Relaxed structures: Ag3MnP2O8

One point defect at a time was put into Ag3MnP2O8: O vacancy (site 1 of 4); P vacancy; Mn-on-P antisite. The perfect cell has 42 atoms. Its lattice was held, and the atoms relaxed.

Ag3MnP2O8 (P-1), spin-polarized, relaxed in HSE06:
{"group": "P-1", "cell": {"a": 4.793, "b": 5.243, "c": 7.647, "alpha": 84.28, "beta": 85.32, "gamma": 65.03}, "sites": [["Ag", "1a", 0, 0, 0], ["Ag", "2i", 0.362, 0.3529, 0.1494], ["Mn", "1b", 0, 0, 0.5], ["O", "2i", 0.1862, 0.2244, 0.5706], ["O", "2i", 0.2264, 0.2652, 0.8909], ["O", "2i", 0.2981, 0.8984, 0.304], ["O", "2i", 0.3106, 0.6102, 0.6684], ["P", "2i", 0.3525, 0.3034, 0.7017]]}

Ag3MnP2O8 (P-1), spin-polarized, relaxed in PBEsol:
{"group": "P-1", "cell": {"a": 4.735, "b": 5.197, "c": 7.636, "alpha": 82.94, "beta": 85.18, "gamma": 64.36}, "sites": [["Ag", "1a", 0, 0, 0], ["Ag", "2i", 0.3799, 0.3587, 0.1376], ["Mn", "1b", 0, 0, 0.5], ["O", "2i", 0.1745, 0.2303, 0.5736], ["O", "2i", 0.2197, 0.2709, 0.8956], ["O", "2i", 0.2915, 0.9248, 0.2986], ["O", "2i", 0.3293, 0.6066, 0.6636], ["P", "2i", 0.3553, 0.2983, 0.7032]]}

Ag3MnP2O8 (P-1), spin-polarized, relaxed in r2SCAN:
{"group": "P-1", "cell": {"a": 4.768, "b": 5.22, "c": 7.632, "alpha": 83.44, "beta": 85.19, "gamma": 64.35}, "sites": [["Ag", "1a", 0, 0, 0], ["Ag", "2i", 0.3697, 0.3565, 0.1433], ["Mn", "1b", 0, 0, 0.5], ["O", "2i", 0.1871, 0.2266, 0.569], ["O", "2i", 0.2194, 0.2725, 0.8908], ["O", "2i", 0.2934, 0.9082, 0.2988], ["O", "2i", 0.318, 0.6113, 0.6639], ["P", "2i", 0.3536, 0.3034, 0.7009]]}

A neutral O vacancy (site 1 of 4) in Ag3MnP2O8 (P-1), 42-atom cell, spin-polarized, relaxed in HSE06:
41
Lattice="7.0108 4.7457 -0.0442 7.3685 -4.7606 -0.0243 1.5572 4.1834 -7.619" pbc="T T T"
Ag 15.91 4.143 -7.645
Ag 11.144 4.219 -7.617
O 14.245 3.009 -6.867
O 4.864 2.839 -6.826
O 9.62 2.914 -6.763
Ag 11.53 1.143 -6.641
Ag 8.909 5.974 -6.47
Ag 6.722 1.149 -6.421
P 4.247 2.888 -5.397
P 13.689 2.875 -5.419
O 3.132 3.944 -5.374
O 12.478 3.873 -5.366
P 9.034 2.853 -5.339
O 7.821 3.831 -5.336
O 13.205 1.428 -5.22
O 8.567 1.424 -5.063
O 3.704 1.482 -5.093
O 7.722 -1.481 -4.379
O 5.338 3.268 -4.404
O 10.07 3.275 -4.303
Mn 6.715 4.418 -3.882
Mn 4.461 -0.255 -3.813
Mn 9.241 -0.297 -3.837
O 8.122 5.562 -3.383
O 5.928 0.809 -3.253
O 12.277 2.755 -2.593
O 12.941 0.285 -2.464
O 2.581 2.725 -2.55
O 7.386 2.759 -2.527
P 11.804 1.326 -2.357
O 3.376 0.335 -2.333
P 2.136 1.276 -2.319
O 8.182 0.399 -2.187
P 6.94 1.315 -2.234
Ag 7.103 -1.688 -1.214
Ag 4.349 2.989 -1.176
Ag 9.186 2.998 -1.181
O 11.16 1.204 -0.97
O 1.522 1.179 -0.899
O 6.295 1.309 -0.818
Ag 4.823 -0.047 -0.031

A neutral O vacancy (site 1 of 4) in Ag3MnP2O8 (P-1), 42-atom cell, spin-polarized, relaxed in PBEsol:
41
Lattice="6.9576 4.7242 0.0234 7.248 -4.6442 -0.0748 1.5574 4.0393 -7.5377" pbc="T T T"
Ag 6.309 4.043 -7.551
Ag 11 4.031 -7.555
O 9.418 2.824 -6.79
O 4.689 2.904 -6.768
O 14.22 2.944 -6.811
Ag 6.713 1.129 -6.563
Ag 11.552 1.209 -6.612
Ag 8.993 5.856 -6.497
P 8.892 2.834 -5.314
P 4.177 2.875 -5.287
P 13.654 2.921 -5.343
O 7.755 3.906 -5.255
O 12.46 3.953 -5.312
O 13.109 1.491 -5.088
O 3.113 4.023 -5.149
O 8.358 1.417 -4.991
O 3.577 1.479 -5.017
O 7.783 -1.388 -4.391
O 5.351 3.155 -4.354
O 10.029 3.191 -4.35
Mn 9.205 -0.208 -3.763
Mn 6.617 4.394 -3.758
Mn 11.378 4.381 -3.769
O 5.816 0.776 -3.2
O 7.963 5.569 -3.172
O 12.051 2.644 -2.597
O 2.675 2.673 -2.546
O 7.383 2.687 -2.512
O 12.663 0.201 -2.39
P 11.419 1.214 -2.396
O 3.302 0.2 -2.31
O 8.127 0.271 -2.263
P 2.138 1.248 -2.258
P 6.895 1.247 -2.233
Ag 6.695 -1.796 -1.11
Ag 4.313 2.972 -1.061
Ag 9.01 2.981 -1.045
O 10.94 1.24 -0.87
O 1.591 1.237 -0.785
O 6.329 1.212 -0.771
Ag 7.241 -4.597 -0.109

A neutral O vacancy (site 1 of 4) in Ag3MnP2O8 (P-1), 42-atom cell, spin-polarized, relaxed in r2SCAN:
41
Lattice="7.0028 4.7416 -0.0026 7.2997 -4.6678 -0.0545 1.5689 4.0937 -7.5608" pbc="T T T"
Ag 11.08 4.079 -7.58
O 4.746 2.911 -6.757
O 9.482 2.864 -6.791
O 14.312 2.982 -6.788
Ag 11.585 1.232 -6.593
Ag 6.732 1.16 -6.547
Ag 9 5.911 -6.483
P 4.21 2.888 -5.298
P 8.945 2.859 -5.334
P 13.737 2.935 -5.338
O 7.773 3.885 -5.302
O 12.516 3.926 -5.337
O 3.112 3.992 -5.202
O 13.224 1.499 -5.101
O 8.446 1.44 -5.017
O 3.646 1.486 -5.025
O 10.041 3.264 -4.356
O 7.78 -1.365 -4.343
O 5.339 3.215 -4.338
Mn 9.275 -0.19 -3.762
Mn 6.671 4.427 -3.794
Mn 11.448 4.438 -3.808
O 5.9 0.783 -3.233
O 8.077 5.576 -3.246
O 12.093 2.678 -2.626
O 2.659 2.703 -2.541
O 7.398 2.728 -2.528
O 12.789 0.269 -2.39
P 11.533 1.241 -2.402
O 3.356 0.271 -2.306
P 2.159 1.273 -2.277
P 6.942 1.286 -2.251
O 8.193 0.351 -2.246
Ag 6.807 -1.787 -1.173
Ag 4.391 2.973 -1.105
Ag 9.114 3.003 -1.102
O 11.025 1.238 -0.909
O 1.592 1.233 -0.826
O 6.356 1.245 -0.809
Ag 7.296 -4.63 -0.062
Ag 4.787 -0.008 -0.025

A neutral P vacancy in Ag3MnP2O8 (P-1), 42-atom cell, spin-polarized, relaxed in HSE06 (doubtful):
41
Lattice="7.0108 4.7457 -0.0442 7.3685 -4.7606 -0.0243 1.5572 4.1834 -7.619" pbc="T T T"
Ag 10.737 4.226 -7.362
O 14.176 3.572 -6.993
Ag 11.517 1.158 -6.834
O 4.703 3.014 -6.652
O 9.577 2.618 -6.569
Ag 6.633 1.346 -6.383
Ag 8.632 5.836 -6.083
O 13.308 1.618 -5.629
P 13.697 3.09 -5.6
O 2.867 3.773 -5.257
O 12.481 4.021 -5.254
P 4.179 2.911 -5.216
O 7.701 3.421 -5.162
P 9.038 2.635 -5.145
O 3.818 1.431 -4.922
O 8.669 1.18 -4.756
O 7.761 -1.446 -4.501
O 10.034 3.282 -4.165
O 5.131 3.48 -4.184
Mn 9.229 -0.374 -3.794
Mn 4.609 -0.098 -3.674
Mn 6.774 4.285 -3.658
O 8.275 5.491 -3.615
O 5.923 1.082 -3.232
O 10.553 0.446 -3.071
O 9.819 -1.911 -2.809
O 5.131 -1.278 -2.533
P 2.134 1.378 -2.48
O 8.051 0.093 -2.3
O 13.382 0.392 -2.326
O 3.441 0.588 -2.308
O 7.601 2.628 -2.302
Ag 10.162 2.372 -2.183
P 6.996 1.228 -2.123
Ag 6.933 -2.274 -1.965
Ag 11.556 -0.489 -1.386
O 1.385 1.35 -1.13
O 6.43 1.098 -0.707
O 10.69 1.325 -0.502
Ag 7.446 4.07 -0.219
Ag 4.733 -0.134 -0.085

A neutral P vacancy in Ag3MnP2O8 (P-1), 42-atom cell, spin-polarized, relaxed in r2SCAN (doubtful):
41
Lattice="7.0028 4.7416 -0.0026 7.2997 -4.6678 -0.0545 1.5689 4.0937 -7.5608" pbc="T T T"
Ag 10.823 4.214 -7.294
O 14.153 3.395 -6.896
Ag 11.55 1.167 -6.793
O 4.635 2.95 -6.663
O 9.542 2.655 -6.573
Ag 6.711 1.233 -6.41
Ag 8.699 5.781 -6.102
P 13.648 3.025 -5.479
O 13.246 1.545 -5.404
P 8.975 2.705 -5.15
P 4.139 2.874 -5.21
O 7.665 3.543 -5.193
O 2.826 3.741 -5.246
O 12.419 3.983 -5.234
O 3.77 1.394 -4.901
O 8.532 1.249 -4.775
O 7.677 -1.406 -4.402
O 9.974 3.313 -4.153
O 5.1 3.451 -4.186
Mn 9.158 -0.308 -3.78
Mn 4.553 -0.131 -3.679
Mn 6.69 4.393 -3.673
O 8.255 5.514 -3.516
O 5.897 1.047 -3.239
O 10.46 0.558 -3.094
O 9.81 -1.83 -2.77
O 5.048 -1.36 -2.561
P 2.133 1.369 -2.417
O 13.299 0.441 -2.276
O 3.43 0.547 -2.262
O 7.566 2.637 -2.306
O 8.017 0.115 -2.23
P 6.944 1.244 -2.112
Ag 10.034 2.509 -2.034
Ag 6.844 -2.162 -1.77
Ag 11.51 -0.488 -1.459
O 1.42 1.342 -1.042
O 6.338 1.142 -0.703
O 10.815 1.337 -0.476
Ag 7.454 4.025 -0.219
Ag 4.741 -0.194 -0.07

A neutral Mn-on-P antisite in Ag3MnP2O8 (P-1), 42-atom cell, spin-polarized, relaxed in HSE06:
42
Lattice="7.0108 4.7457 -0.0442 7.3685 -4.7606 -0.0243 1.5572 4.1834 -7.619" pbc="T T T"
Ag 8.571 8.882 -7.66
Ag 11.131 4.178 -7.629
O 9.562 2.948 -6.813
O 14.318 2.919 -6.831
O 4.745 3.009 -6.804
Ag 6.766 1.176 -6.476
Ag 11.524 1.152 -6.524
Ag 8.936 5.938 -6.51
P 4.178 2.91 -5.368
P 8.987 2.897 -5.376
P 13.736 2.878 -5.397
O 7.76 3.859 -5.355
O 12.534 3.871 -5.374
O 2.925 3.836 -5.329
O 3.742 1.459 -5.123
O 8.52 1.462 -5.112
O 13.253 1.455 -5.104
O 7.781 -1.422 -4.36
O 5.217 3.374 -4.366
O 10.037 3.368 -4.385
Mn 9.223 -0.33 -3.849
Mn 4.461 -0.237 -3.846
Mn 6.708 4.424 -3.833
O 10.644 0.822 -3.426
O 5.917 0.853 -3.331
O 8.139 5.567 -3.345
O 7.467 2.694 -2.58
O 12.263 2.867 -2.571
O 2.606 2.728 -2.543
O 13.096 0.178 -2.305
O 3.408 0.343 -2.335
O 8.174 0.28 -2.344
P 2.165 1.281 -2.292
P 6.969 1.269 -2.317
Mn 11.796 1.289 -2.337
Ag 7.006 -1.771 -1.155
Ag 4.387 2.999 -1.173
Ag 9.213 2.967 -1.188
O 1.588 1.196 -0.857
O 6.384 1.213 -0.885
O 11.13 1.233 -0.779
Ag 4.797 -0.008 -0.046

A neutral Mn-on-P antisite in Ag3MnP2O8 (P-1), 42-atom cell, spin-polarized, relaxed in PBEsol:
42
Lattice="6.9576 4.7242 0.0234 7.248 -4.6442 -0.0748 1.5574 4.0393 -7.5377" pbc="T T T"
Ag 11.031 4.101 -7.534
O 4.729 2.862 -6.757
O 9.468 2.865 -6.791
O 14.167 2.867 -6.784
Ag 6.789 1.135 -6.558
Ag 11.474 1.156 -6.562
Ag 8.969 5.848 -6.5
P 4.135 2.843 -5.308
P 8.887 2.874 -5.333
P 13.577 2.885 -5.332
O 2.923 3.84 -5.309
O 7.701 3.899 -5.319
O 12.419 3.946 -5.322
O 8.349 1.449 -5.051
O 3.623 1.407 -5.025
O 13.021 1.477 -5.017
O 7.705 -1.426 -4.369
O 5.193 3.288 -4.306
O 9.969 3.306 -4.344
Mn 4.411 -0.269 -3.807
Mn 9.107 -0.302 -3.826
Mn 6.649 4.357 -3.746
O 10.488 0.847 -3.389
O 5.812 0.869 -3.274
O 8.04 5.53 -3.231
O 7.475 2.651 -2.56
O 12.153 2.896 -2.569
O 2.667 2.661 -2.527
O 3.344 0.216 -2.269
O 8.053 0.19 -2.269
P 2.146 1.229 -2.25
P 6.894 1.249 -2.265
Mn 11.681 1.287 -2.306
O 12.941 0.121 -2.235
Ag 6.783 -1.718 -1.107
Ag 9.053 2.936 -1.043
Ag 4.253 2.963 -1.026
O 1.552 1.21 -0.799
O 6.293 1.267 -0.819
O 10.995 1.301 -0.721
Ag 4.736 0.029 -0.026
Ag 6.966 4.663 0.02

A neutral Mn-on-P antisite in Ag3MnP2O8 (P-1), 42-atom cell, spin-polarized, relaxed in r2SCAN:
42
Lattice="7.0028 4.7416 -0.0026 7.2997 -4.6678 -0.0545 1.5689 4.0937 -7.5608" pbc="T T T"
Ag 11.097 4.146 -7.57
Ag 8.577 8.774 -7.561
O 9.537 2.898 -6.771
O 14.266 2.889 -6.766
O 4.758 2.914 -6.749
Ag 6.78 1.166 -6.507
Ag 11.505 1.175 -6.526
Ag 8.976 5.893 -6.491
P 4.164 2.864 -5.315
P 8.947 2.887 -5.331
P 13.67 2.894 -5.331
O 2.92 3.811 -5.326
O 7.731 3.868 -5.342
O 12.48 3.909 -5.347
O 8.447 1.458 -5.056
O 3.693 1.423 -5.05
O 13.149 1.483 -5.016
O 7.716 -1.396 -4.332
O 5.189 3.338 -4.303
O 9.993 3.356 -4.333
Mn 9.167 -0.29 -3.833
Mn 4.439 -0.242 -3.819
Mn 6.697 4.394 -3.778
O 10.594 0.853 -3.428
O 5.897 0.872 -3.319
O 8.14 5.55 -3.298
O 7.483 2.696 -2.58
O 12.218 2.929 -2.571
O 2.642 2.704 -2.539
O 3.394 0.304 -2.28
O 8.132 0.272 -2.282
P 2.163 1.266 -2.277
P 6.943 1.286 -2.297
Mn 11.756 1.324 -2.333
O 13.05 0.193 -2.245
Ag 6.891 -1.727 -1.125
Ag 4.333 2.979 -1.086
Ag 9.157 2.968 -1.112
O 6.337 1.277 -0.867
O 1.565 1.217 -0.843
O 11.071 1.297 -0.761
Ag 4.771 0.027 -0.035
